Relaxed structures: Cmcm Zr3AlN(001) on Pnma Nb2C(100)

3 cells of Zr3AlN(001) on 4 of Nb2C(100), with [110] along [010]; the film is strained by +3.7% and +1.8% in the plane and −2.0% along its normal. The learned potential PET-MAD placed the film on the substrate, for up to three pairs of terminations. DFT then relaxed up to 6 Å on each side of the interface, with the rest of the substrate held and the rest of the film rigid, and the same atoms of each slab alone.

The interface (9 Al, 24 C, 9 N, 48 Nb and 27 Zr atoms), relaxed in r2SCAN+rVV10:
117
Lattice="-6.1757 0 0 -3.0879 -9.9283 0 0 0 43.2" pbc="T T F"
Nb -6.945 -6.265 7.536
Nb -3.857 -6.265 7.536
Nb -3.857 -1.301 7.536
Nb -0.769 -1.301 7.536
C -8.487 -7.527 8.111
C -5.399 -7.527 8.111
C -5.399 -2.563 8.111
C -2.312 -2.563 8.111
Nb -6.944 -8.802 8.976
Nb -3.856 -8.802 8.976
Nb -6.944 -3.838 8.976
Nb -3.856 -3.838 8.976
Nb -5.401 -6.266 10.075
Nb -2.313 -6.266 10.075
Nb -5.401 -1.302 10.075
Nb -2.313 -1.302 10.075
C -6.947 -4.983 10.899
C -3.859 -4.983 10.899
C -3.859 -0.019 10.899
C -0.771 -0.019 10.899
Nb -8.492 -8.69 11.729
Nb -5.404 -8.69 11.729
Nb -5.404 -3.726 11.729
Nb -2.316 -3.726 11.729
Nb -6.948 -6.188 12.747
Nb -3.86 -6.188 12.747
Nb -3.86 -1.224 12.747
Nb -0.772 -1.224 12.747
C -8.492 -9.877 13.604
C -5.404 -9.877 13.604
C -5.404 -4.913 13.604
C -2.316 -4.913 13.604
Nb -6.948 -8.608 14.47
Nb -3.86 -8.608 14.47
Nb -6.948 -3.644 14.47
Nb -3.86 -3.644 14.47
Nb -5.404 -6.126 15.492
Nb -2.316 -6.126 15.492
Nb -5.404 -1.162 15.492
Nb -2.316 -1.162 15.492
C -6.948 -7.395 16.358
C -3.86 -7.395 16.358
C -3.86 -2.431 16.358
C -0.772 -2.431 16.358
Nb -8.492 -8.67 17.215
Nb -5.404 -8.67 17.215
Nb -5.404 -3.706 17.215
Nb -2.316 -3.706 17.215
Nb -6.922 -6.23 18.225
Nb -3.842 -6.229 18.23
Nb -0.794 -1.272 18.23
Nb -3.87 -1.272 18.254
C -8.482 -7.492 19.064
C -5.398 -7.485 19.089
C -5.409 -2.522 19.114
C -2.312 -2.514 19.134
Nb -6.971 -8.787 19.927
Nb -3.876 -8.78 19.869
Nb -6.922 -3.813 19.924
Nb -3.828 -3.818 19.953
Nb -2.098 -6.314 20.98
Nb -5.632 -1.239 21.014
Nb -5.17 -6.327 21.054
Nb -2.531 -1.335 21.111
C -6.677 -5.077 21.868
C -4.147 -0.011 21.877
C -1.011 -0.03 21.869
C -3.578 -5.13 21.953
Nb -5.043 -3.696 22.447
Nb -5.66 -8.667 22.477
Nb -8.809 -8.47 22.557
Nb -2.004 -3.862 22.617
Zr -6.9 -6.392 23.997
Zr -4.736 -0.473 24.13
Zr -3.685 -5.797 24.414
N -2.611 -7.881 24.618
N -1.796 -4.491 24.654
Zr -6.028 -3.265 24.674
N -0.549 -1.206 24.931
Zr -4.458 -9.148 25.055
Zr -2.617 -2.358 25.128
Al -5.52 -6.888 26.713
Zr -8.327 -7.915 26.78
Zr -7.479 -4.711 26.858
Al -4.474 -3.868 26.902
Al -3.482 -0.251 26.875
Zr -6.151 -1.368 26.999
Zr -4.604 -9.029 28.626
Zr -2.579 -2.432 28.645
Zr -3.585 -5.798 28.727
N -2.69 -7.832 29.091
N -1.661 -4.523 29.091
N -0.631 -1.214 29.091
Zr -7.973 -9.901 29.5
Zr -6.944 -6.592 29.5
Zr -5.914 -3.282 29.5
Al -5.992 -8.679 31.267
Zr -3.258 -7.668 31.289
Al -4.963 -5.37 31.267
Zr -2.229 -4.358 31.289
Al -3.933 -2.06 31.267
Zr -1.2 -1.049 31.289
Zr -7.968 -9.906 33.066
Zr -6.939 -6.597 33.066
Zr -5.909 -3.287 33.066
N -2.676 -7.833 33.45
N -1.647 -4.524 33.45
N -0.617 -1.214 33.45
Zr -4.64 -9.056 33.878
Zr -3.611 -5.746 33.878
Zr -2.581 -2.437 33.878
Zr -8.358 -7.966 35.545
Zr -7.329 -4.657 35.545
Zr -6.3 -1.347 35.545
Al -5.543 -6.987 35.72
Al -4.513 -3.678 35.72
Al -3.484 -0.369 35.72

The strained slab of Cmcm Zr3AlN(001) alone (9 Al, 9 N and 27 Zr atoms), relaxed in r2SCAN+rVV10:
45
Lattice="-6.1757 0 0 -3.0879 -9.9283 0 0 0 25.6" pbc="T T F"
Zr -6.883 -6.636 7.119
Zr -5.854 -3.327 7.119
Zr -4.824 -0.017 7.119
N -2.574 -7.889 7.351
N -1.545 -4.579 7.351
N -0.515 -1.27 7.351
Zr -4.503 -9.114 7.804
Zr -3.473 -5.805 7.804
Zr -2.444 -2.495 7.804
Zr -8.247 -8.022 9.636
Al -5.471 -7.026 9.594
Zr -7.218 -4.713 9.636
Al -4.442 -3.717 9.594
Zr -6.189 -1.403 9.636
Al -3.413 -0.407 9.594
Zr -4.565 -9.098 11.413
Zr -3.536 -5.788 11.413
Zr -2.507 -2.479 11.413
N -2.632 -7.867 11.829
N -1.603 -4.557 11.829
N -0.573 -1.248 11.829
Zr -6.886 -6.626 12.237
Zr -5.856 -3.317 12.237
Zr -4.827 -0.007 12.237
Al -5.934 -8.713 14.004
Zr -3.2 -7.702 14.026
Al -4.904 -5.404 14.004
Zr -2.171 -4.393 14.026
Al -3.875 -2.095 14.004
Zr -1.142 -1.083 14.026
Zr -6.881 -6.631 15.803
Zr -5.851 -3.322 15.803
Zr -4.822 -0.012 15.803
N -2.618 -7.867 16.187
N -1.589 -4.558 16.187
N -0.559 -1.249 16.187
Zr -4.582 -9.09 16.615
Zr -3.553 -5.781 16.615
Zr -2.523 -2.471 16.615
Zr -8.3 -8 18.283
Zr -7.271 -4.691 18.283
Zr -6.241 -1.381 18.283
Al -5.485 -7.022 18.458
Al -4.455 -3.712 18.458
Al -3.426 -0.403 18.458

The interface (9 Al, 24 C, 9 N, 48 Nb and 27 Zr atoms), relaxed in r2SCAN+rVV10:
117
Lattice="-6.1757 0 0 -3.0879 -9.9283 0 0 0 40.96" pbc="T T F"
Nb -6.945 -6.265 6.535
Nb -3.857 -6.265 6.535
Nb -3.857 -1.301 6.535
Nb -0.769 -1.301 6.535
C -8.487 -7.527 7.11
C -5.399 -7.527 7.11
C -5.399 -2.563 7.11
C -2.312 -2.563 7.11
Nb -6.944 -8.802 7.976
Nb -3.856 -8.802 7.976
Nb -6.944 -3.838 7.976
Nb -3.856 -3.838 7.976
Nb -5.401 -6.266 9.075
Nb -2.313 -6.266 9.075
Nb -5.401 -1.302 9.075
Nb -2.313 -1.302 9.075
C -6.947 -4.983 9.899
C -3.859 -4.983 9.899
C -3.859 -0.019 9.899
C -0.771 -0.019 9.899
Nb -8.492 -8.69 10.729
Nb -5.404 -8.69 10.729
Nb -5.404 -3.726 10.729
Nb -2.316 -3.726 10.729
Nb -6.948 -6.188 11.747
Nb -3.86 -6.188 11.747
Nb -3.86 -1.224 11.747
Nb -0.772 -1.224 11.747
C -8.492 -9.877 12.604
C -5.404 -9.877 12.604
C -5.404 -4.913 12.604
C -2.316 -4.913 12.604
Nb -6.948 -8.608 13.47
Nb -3.86 -8.608 13.47
Nb -6.948 -3.644 13.47
Nb -3.86 -3.644 13.47
Nb -5.404 -6.126 14.492
Nb -2.316 -6.126 14.492
Nb -5.404 -1.162 14.492
Nb -2.316 -1.162 14.492
C -6.948 -7.395 15.357
C -3.86 -7.395 15.357
C -3.86 -2.431 15.357
C -0.772 -2.431 15.357
Nb -8.492 -8.67 16.215
Nb -5.404 -8.67 16.215
Nb -5.404 -3.706 16.215
Nb -2.316 -3.706 16.215
Nb -6.949 -6.233 17.24
Nb -3.868 -6.233 17.244
Nb -3.863 -1.27 17.225
Nb -0.766 -1.261 17.221
C -8.484 -7.492 18.102
C -5.409 -7.501 18.11
C -5.396 -2.521 18.083
C -2.324 -2.535 18.075
Nb -6.939 -8.775 18.943
Nb -3.84 -8.763 18.931
Nb -6.951 -3.818 18.903
Nb -3.883 -3.836 18.934
Nb -2.251 -1.25 19.923
Nb -5.332 -1.367 20.02
Nb -5.44 -6.318 20.051
Nb -2.427 -6.326 20.057
C -7.01 -5.051 20.771
C -0.673 -0.009 20.799
C -3.82 -0.101 20.874
C -3.94 -5.083 21.055
Nb -2.321 -3.606 21.329
Nb -5.383 -8.787 21.681
Nb -8.397 -8.743 21.688
Nb -5.548 -3.776 21.693
Al -7.274 -6.246 22.515
Al -0.534 -1.065 22.512
Zr -3.515 -1.2 22.979
Zr -4.337 -6.874 23.109
Zr -3.641 -4.31 23.669
Al -1.223 -3.134 23.671
Zr -7.322 -8.454 24.773
Zr -6.341 -5.23 25.08
Zr -5.359 -1.967 25.13
Zr -4.566 -9.42 25.334
N -5.385 -7.283 25.332
N -3.46 -0.672 25.282
N -4.456 -3.997 25.643
Zr -3.547 -6.112 25.957
Zr -2.557 -2.704 25.993
Al -2.623 -8.264 27.534
Zr -6.011 -7.239 27.571
Al -0.529 -1.377 27.575
Zr -3.871 -0.466 27.572
Al -1.53 -4.902 27.679
Zr -5.072 -3.803 27.704
Zr -4.578 -9.373 29.415
Zr -3.549 -6.063 29.415
Zr -2.52 -2.754 29.415
N -5.469 -7.301 29.819
N -4.44 -3.992 29.819
N -3.411 -0.682 29.819
Zr -7.391 -8.539 30.241
Zr -6.362 -5.229 30.241
Zr -5.333 -1.92 30.241
Zr -4.882 -7.465 31.99
Zr -3.853 -4.155 31.99
Zr -2.824 -0.846 31.99
Al -3.167 -9.774 32.05
Al -2.138 -6.465 32.05
Al -1.108 -3.155 32.05
Zr -7.334 -8.557 33.806
Zr -6.304 -5.247 33.806
Zr -5.275 -1.938 33.806
N -5.373 -7.333 34.275
N -4.344 -4.023 34.275
N -3.315 -0.714 34.275
Zr -4.576 -9.377 34.506
Zr -3.547 -6.067 34.506
Zr -2.518 -2.758 34.506

The strained slab of Cmcm Zr3AlN(001) alone (9 Al, 9 N and 27 Zr atoms), relaxed in r2SCAN+rVV10:
45
Lattice="-6.1757 0 0 -3.0879 -9.9283 0 0 0 25.6" pbc="T T F"
Al -3.239 -9.808 7.1
Al -2.21 -6.499 7.101
Al -1.181 -3.189 7.101
Zr -4.997 -7.481 7.28
Zr -3.967 -4.171 7.28
Zr -2.938 -0.861 7.28
Zr -7.453 -8.575 8.947
Zr -6.424 -5.265 8.946
Zr -5.395 -1.956 8.946
N -5.474 -7.351 9.383
N -4.445 -4.041 9.383
N -3.415 -0.732 9.383
Zr -4.591 -9.423 9.78
Zr -3.562 -6.113 9.779
Zr -2.532 -2.804 9.779
Al -2.595 -8.202 11.572
Zr -6.03 -7.195 11.568
Al -1.566 -4.892 11.572
Zr -5 -3.886 11.568
Al -0.536 -1.583 11.572
Zr -3.971 -0.577 11.568
Zr -4.588 -9.421 13.363
Zr -3.558 -6.112 13.363
Zr -2.529 -2.803 13.363
N -5.479 -7.35 13.767
N -4.45 -4.041 13.767
N -3.42 -0.731 13.767
Zr -7.401 -8.588 14.189
Zr -6.371 -5.278 14.189
Zr -5.342 -1.969 14.189
Zr -4.891 -7.514 15.938
Zr -3.862 -4.204 15.938
Zr -2.833 -0.895 15.938
Al -3.176 -9.823 15.998
Al -2.147 -6.513 15.998
Al -1.118 -3.204 15.998
Zr -7.343 -8.605 17.754
Zr -6.314 -5.296 17.754
Zr -5.284 -1.987 17.754
N -5.383 -7.382 18.223
N -4.354 -4.072 18.223
N -3.324 -0.763 18.223
Zr -4.586 -9.425 18.454
Zr -3.556 -6.116 18.454
Zr -2.527 -2.807 18.454

The interface (9 Al, 24 C, 9 N, 48 Nb and 27 Zr atoms), relaxed in r2SCAN+rVV10:
117
Lattice="-6.1757 0 0 -3.0879 -9.9283 0 0 0 43.2" pbc="T T F"
Nb -5.401 -6.289 7.54
Nb -2.313 -6.289 7.54
Nb -5.401 -1.325 7.54
Nb -2.313 -1.325 7.54
C -6.947 -5.015 8.123
C -3.859 -5.015 8.123
C -3.859 -0.051 8.123
C -0.771 -0.051 8.123
Nb -8.492 -8.743 8.996
Nb -5.404 -8.743 8.996
Nb -5.404 -3.779 8.996
Nb -2.316 -3.779 8.996
Nb -6.947 -6.222 10.084
Nb -3.86 -6.222 10.084
Nb -3.859 -1.258 10.084
Nb -0.772 -1.258 10.084
C -8.493 -9.867 10.88
C -5.405 -9.867 10.88
C -5.405 -4.903 10.88
C -2.317 -4.903 10.88
Nb -6.948 -8.608 11.74
Nb -3.86 -8.608 11.74
Nb -6.948 -3.644 11.74
Nb -3.86 -3.644 11.74
Nb -5.404 -6.126 12.763
Nb -2.316 -6.126 12.763
Nb -5.404 -1.162 12.763
Nb -2.316 -1.162 12.763
C -6.948 -7.395 13.629
C -3.86 -7.395 13.629
C -3.86 -2.431 13.629
C -0.772 -2.431 13.629
Nb -8.492 -8.67 14.486
Nb -5.404 -8.67 14.486
Nb -5.404 -3.706 14.486
Nb -2.316 -3.706 14.486
Nb -6.948 -6.223 15.493
Nb -3.86 -6.223 15.493
Nb -3.86 -1.258 15.493
Nb -0.772 -1.258 15.493
C -8.492 -7.497 16.351
C -5.404 -7.497 16.351
C -5.404 -2.533 16.351
C -2.316 -2.533 16.351
Nb -6.948 -8.766 17.216
Nb -3.86 -8.766 17.216
Nb -6.948 -3.802 17.216
Nb -3.86 -3.802 17.216
Nb -5.542 -6.293 18.264
Nb -2.454 -6.299 18.275
Nb -5.271 -1.314 18.255
Nb -2.168 -1.321 18.259
C -7.107 -5.035 19.128
C -4.019 -5.007 19.107
C -3.689 -0.049 19.1
C -0.602 -0.048 19.122
Nb -8.297 -8.674 19.944
Nb -5.225 -8.673 19.916
Nb -5.575 -3.68 19.869
Nb -2.481 -3.709 19.92
Nb -4.144 -6.029 21.044
Nb -3.59 -1.164 21.004
Nb -7.197 -6.081 21.094
Nb -0.481 -1.162 21.059
C -5.074 -9.845 21.88
C -5.664 -4.795 21.887
C -2.643 -4.786 21.88
C -8.152 -9.9 21.962
Nb -3.43 -8.453 22.454
Nb -7.242 -3.507 22.476
Nb -6.565 -8.608 22.609
Nb -4.207 -3.337 22.559
Zr -2.248 -1.243 23.998
Zr -3.171 -5.242 24.152
Zr -5.197 -0.645 24.41
N -4.148 -2.733 24.629
N -6.391 -9.275 24.652
Zr -4.457 -8.038 24.674
N -5.161 -5.981 24.936
Zr -7.224 -7.149 25.137
Zr -5.986 -4 25.062
Al -0.871 -1.743 26.723
Zr -3.679 -2.768 26.788
Zr -5.92 -9.492 26.866
Al -2.906 -8.654 26.905
Al -1.917 -5.034 26.884
Zr -4.586 -6.152 27.009
Zr -6.127 -3.885 28.633
Zr -7.192 -7.215 28.652
Zr -5.112 -0.655 28.738
N -6.273 -9.306 29.099
N -5.243 -5.997 29.099
N -4.214 -2.688 29.099
Zr -4.35 -8.066 29.507
Zr -3.321 -4.756 29.507
Zr -2.292 -1.447 29.507
Zr -6.841 -9.142 31.296
Al -2.369 -6.844 31.275
Zr -5.812 -5.832 31.296
Al -1.34 -3.534 31.275
Zr -4.782 -2.523 31.296
Al -0.311 -0.225 31.275
Zr -4.346 -8.071 33.073
Zr -3.316 -4.761 33.073
Zr -2.287 -1.452 33.073
N -6.259 -9.307 33.458
N -5.229 -5.998 33.458
N -4.2 -2.688 33.458
Zr -7.193 -7.22 33.886
Zr -6.164 -3.911 33.886
Zr -5.135 -0.602 33.886
Zr -5.765 -9.44 35.553
Zr -4.736 -6.131 35.553
Zr -3.706 -2.821 35.553
Al -2.95 -8.461 35.728
Al -1.92 -5.152 35.728
Al -0.891 -1.843 35.728
